Relaxed surfaces of FeNi2Co3 (P-62m)

Miller indices refer to the conventional cell with roughly a = 4.3 Å, c = 4.0 Å. A slab's termination, or an adsorbate's site, needn't be the most stable one. Unless it was free, the lattice is the bulk crystal's, which may come from another functional.

A (0001) slab (9 Co, 3 Fe and 6 Ni atoms, net moment 28.8 μB), relaxed in r2SCAN with the first 6 atoms held:
18
Lattice="4.3024 0 0 -2.1512 3.726 0 0 0 24.2302" pbc="T T F"
Co 1.469 0 11.106
Co -0.734 1.272 11.106
Co 1.417 2.454 11.106
Fe 0 0 13.124
Ni 2.151 1.242 13.124
Ni 0 2.484 13.124
Co 1.451 0 7.094
Co -0.725 1.256 7.094
Co 1.426 2.47 7.094
Fe 0 0 9.102
Ni 2.151 1.242 9.066
Ni 0 2.484 9.066
Co 1.466 0 15.155
Co -0.733 1.269 15.155
Co 1.418 2.457 15.155
Fe 0 0 17.093
Ni 2.151 1.242 17.129
Ni 0 2.484 17.129

A (11-20) slab (15 Co, 5 Fe and 10 Ni atoms, net moment 48.5 μB), relaxed in r2SCAN with the first 12 atoms held:
30
Lattice="4.0361 0 0 0 7.452 0 0 0 23.4793" pbc="T T F"
Ni 0 1.242 9.956
Fe 0 3.726 9.956
Ni 0 6.21 9.956
Co 2.018 1.272 11.372
Co 2.018 3.726 11.425
Co 2.018 6.18 11.372
Fe 0 0 12.107
Ni 0 2.484 12.107
Ni 0 4.968 12.107
Co 2.018 2.454 13.524
Co 2.018 4.998 13.524
Co 2.018 0 13.576
Co 2.018 1.27 7.166
Co 2.018 3.726 7.24
Co 2.018 6.182 7.166
Fe 0 0 7.821
Ni 0 2.482 7.753
Ni 0 4.97 7.753
Co 2.018 2.441 9.226
Co 2.018 5.011 9.226
Co 2.018 0 9.26
Ni 0 1.236 14.267
Fe 0 3.726 14.267
Ni 0 6.216 14.267
Co 2.018 1.289 15.659
Co 2.018 3.726 15.744
Co 2.018 6.163 15.659
Fe 0 0 16.342
Ni 0 2.507 16.394
Ni 0 4.945 16.394

A (11-21) slab (18 Co, 6 Fe and 12 Ni atoms, net moment 58.2 μB), relaxed in r2SCAN with the first 12 atoms held:
36
Lattice="5.8992 0 0 1.1925 5.7775 0 0 0 23.9791" pbc="T T F"
Fe 1.192 0.971 10.867
Ni 5.523 2.897 10.867
Ni 3.954 4.823 10.867
Co 3.645 1.328 11.168
Co 2.037 3.301 11.168
Co 6.368 5.188 11.214
Ni 5.523 1.295 12.765
Fe 3.954 3.221 12.765
Ni 2.385 5.147 12.765
Co 2.037 1.66 13.112
Co 6.406 3.578 13.066
Co 4.799 5.55 13.066
Ni 4.342 0.344 7.088
Fe 2.718 2.214 7.112
Ni 1.215 4.183 7.088
Co 5.25 2.688 7.337
Co 3.694 4.599 7.337
Co 0.795 0.648 7.487
Ni 2.764 0.636 8.95
Ni 1.181 2.578 8.95
Fe 5.551 4.523 9.011
Co 5.17 1.074 9.268
Co 3.619 2.948 9.291
Co 2.097 4.846 9.268
Ni 3.94 1.615 14.69
Ni 2.378 3.532 14.69
Fe 6.708 5.465 14.675
Co 2.072 0.036 14.966
Co 0.454 2.022 14.966
Co 4.804 3.914 14.986
Fe 2.296 1.87 16.512
Ni 3.94 0.02 16.58
Ni 0.816 3.854 16.58
Co 4.871 2.348 16.799
Co 3.284 4.296 16.799
Co 0.418 0.34 16.889

A (10-10) slab (9 Co, 3 Fe and 6 Ni atoms, net moment 29.3 μB), relaxed in r2SCAN with the first 6 atoms held:
18
Lattice="4.0361 0 0 0 4.3024 0 0 0 24.076" pbc="T T F"
Co 2.018 0.682 10.796
Fe 0 2.151 10.796
Ni 0 0 12.038
Co 2.018 2.886 12.068
Co 2.018 0.734 13.25
Ni 0 2.151 13.28
Fe 0 0.048 7.133
Co 2.018 2.875 7.169
Ni 0 2.186 8.25
Co 2.018 0.727 8.288
Ni 0 0.015 9.535
Co 2.018 2.868 9.529
Fe 0 0.002 14.509
Co 2.018 2.813 14.532
Co 2.018 0.683 15.846
Ni 0 2.125 15.805
Co 2.018 2.871 16.888
Ni 0 4.278 16.949
